Relaxed surfaces of BeZn2Te3 (Imm2)

Miller indices refer to the conventional cell with roughly a = 12.6 Å, b = 4.2 Å, c = 5.9 Å. A slab's termination, or an adsorbate's site, needn't be the most stable one. Unless it was free, the lattice is the bulk crystal's, which may come from another functional.

A (100) slab (2 Be, 6 Te and 4 Zn atoms), relaxed in r2SCAN+rVV10:
12
Lattice="4.1881 0 0 0 5.9463 0 0 0 24.6705" pbc="T T F"
Te 2.094 4.337 7.004
Zn 0 5.642 7.677
Be 2.094 3.103 9.102
Te 0 1.753 9.222
Te 2.094 4.485 11.15
Zn 0 0.12 11.302
Zn 2.094 3.093 13.368
Te 0 1.512 13.521
Te 2.094 4.726 15.449
Be 0 0.13 15.568
Zn 2.094 2.669 16.993
Te 0 1.364 17.667

A (100) slab with CO added as an adsorbate (4 Be, 1 C, 1 O, 12 Te and 8 Zn atoms), relaxed in r2SCAN+rVV10 with the first 12 atoms held:
26
Lattice="4.1881 5.9463 0 -4.1881 5.9463 0 0 0 24.6705" pbc="T T F"
Te -2.094 4.337 5.754
Te 2.094 4.337 5.754
Zn 0 5.642 6.427
Zn 0 11.588 6.427
Be -2.094 3.103 7.852
Be 2.094 3.103 7.852
Te 0 1.753 7.972
Te 0 7.699 7.972
Te -2.094 4.485 9.9
Te 2.094 4.485 9.9
Zn 0 0.12 10.052
Zn 0 6.066 10.052
Zn -2.095 3.093 12.12
Zn 2.095 3.089 12.119
Te 0.001 1.517 12.27
Te 0 7.462 12.269
Te -2.093 4.728 14.205
Te 2.094 4.717 14.189
Be -0.002 0.134 14.306
Be 0.004 6.083 14.307
Zn 2.097 8.62 15.756
Zn -2.096 8.817 16.02
Te 0.008 1.365 16.41
Te -0.005 7.318 16.407
C 2.088 3.988 17.834
O 2.079 4.42 18.873

A (100) slab with CO added as an adsorbate (4 Be, 1 C, 1 O, 12 Te and 8 Zn atoms), relaxed in r2SCAN+rVV10 with the first 12 atoms held:
26
Lattice="4.1881 5.9463 0 -4.1881 5.9463 0 0 0 24.6705" pbc="T T F"
Te -2.094 4.337 5.754
Te 2.094 4.337 5.754
Zn 0 5.642 6.427
Zn 0 11.588 6.427
Be -2.094 3.103 7.852
Be 2.094 3.103 7.852
Te 0 1.753 7.972
Te 0 7.699 7.972
Te -2.094 4.485 9.9
Te 2.094 4.485 9.9
Zn 0 0.12 10.052
Zn 0 6.066 10.052
Zn -2.081 3.089 12.119
Zn 2.109 3.088 12.118
Te 0.014 1.509 12.271
Te 0.015 7.454 12.27
Te -2.075 4.723 14.197
Te 2.114 4.719 14.198
Be 0.018 0.123 14.32
Be 0.022 6.068 14.316
Zn -2.071 8.607 15.743
Zn 2.116 8.614 15.743
Te 0.02 1.361 16.42
Te 0.024 7.304 16.411
C -3.985 5.838 20.85
O -2.907 5.548 21.004
